Relaxed structures: In0.8125Ga0.1875As/Al0.5625Ga0.4375As0.5Sb0.5 on InP(001)

Each layer is strained to the substrate's lattice, and an alloy is one quasirandom cell.

A superlattice of the two layers (Al14As36Ga15In19Sb12), relaxed in r2SCAN:
96
Lattice="8.3226 0 0 0 8.3226 0 0 0 36.1165" pbc="T T T"
Ga 4.185 4.257 0.697
In 4.157 8.229 0.746
In 8.286 4.192 0.773
In 8.308 8.287 0.873
As 2.192 4.188 2.152
As 6.119 4.277 2.26
As 2.117 8.312 2.347
As 6.184 8.203 2.406
In 2.143 2.146 3.797
In 6.178 2.119 3.79
In 2.111 6.188 3.837
Ga 6.187 6.195 3.833
As 8.215 6.218 5.239
As 8.321 2.091 5.284
As 4.162 2.184 5.447
As 4.247 6.138 5.369
In 8.3 8.307 6.844
Ga 4.179 4.176 6.869
In 8.305 4.166 6.853
In 4.171 8.305 6.867
As 2.177 4.172 8.307
As 6.143 4.159 8.33
As 2.081 8.319 8.425
As 6.231 0.004 8.451
In 2.124 2.125 9.966
In 6.2 2.126 9.966
In 2.123 6.205 9.957
In 6.197 6.199 9.956
As 8.311 2.104 11.489
As 8.318 6.215 11.459
As 4.178 2.188 11.625
As 4.164 6.141 11.602
In 8.281 8.303 13.018
Ga 4.176 4.179 13.092
In 8.301 4.178 13.073
In 4.191 8.314 13.07
As 2.059 0.009 14.544
As 2.169 4.158 14.513
As 6.151 4.253 14.604
As 6.253 8.231 14.681
In 2.081 2.08 16.102
In 6.242 2.101 16.129
In 2.093 6.247 16.083
Ga 6.22 6.224 16.113
As 8.238 6.239 17.574
As 4.238 6.253 17.597
As 0.014 2.082 17.714
As 4.149 2.066 17.686
Al 0.072 4.202 18.974
Ga 4.122 4.177 18.971
Ga 4.179 8.305 19.016
Al 8.309 8.282 19.01
As 2.099 4.21 20.385
As 2.089 8.281 20.372
As 6.236 8.294 20.418
Sb 6.24 4.173 20.5
Al 2.092 2.081 21.687
Al 2.162 6.252 21.818
Ga 6.237 1.946 21.882
Al 6.137 6.374 21.962
Sb 0.057 2.028 23.368
Sb 4.112 2.05 23.38
Sb 0.033 6.286 23.393
As 4.106 6.293 23.353
Ga 4.157 4.28 24.794
Al 0.002 4.151 24.905
Al 4.045 8.207 24.911
Al 0.139 8.321 25.045
Sb 2.122 4.186 26.443
Sb 6.2 4.195 26.447
Sb 6.212 8.293 26.443
As 2.136 8.273 26.462
Ga 2.19 1.97 27.869
Ga 6.124 2.076 27.979
Al 2.094 6.345 27.99
Ga 6.242 6.253 28.077
Sb 0.034 2.049 29.394
As 4.118 2.045 29.392
As 0.043 6.297 29.41
As 4.135 6.272 29.4
Ga 4.065 4.158 30.717
Al 0.138 4.283 30.806
Ga 4.156 8.319 30.818
Al 0.009 8.222 30.954
As 2.129 4.195 32.249
Sb 6.22 4.184 32.203
As 2.138 8.293 32.279
As 6.187 8.281 32.258
Ga 6.225 1.994 33.646
Al 2.109 2.091 33.593
Al 2.223 6.235 33.69
Al 6.083 6.32 33.759
Sb 0.006 6.277 35.111
Sb 0.003 2.043 35.168
Sb 4.17 2.148 35.239
As 4.137 6.172 35.244
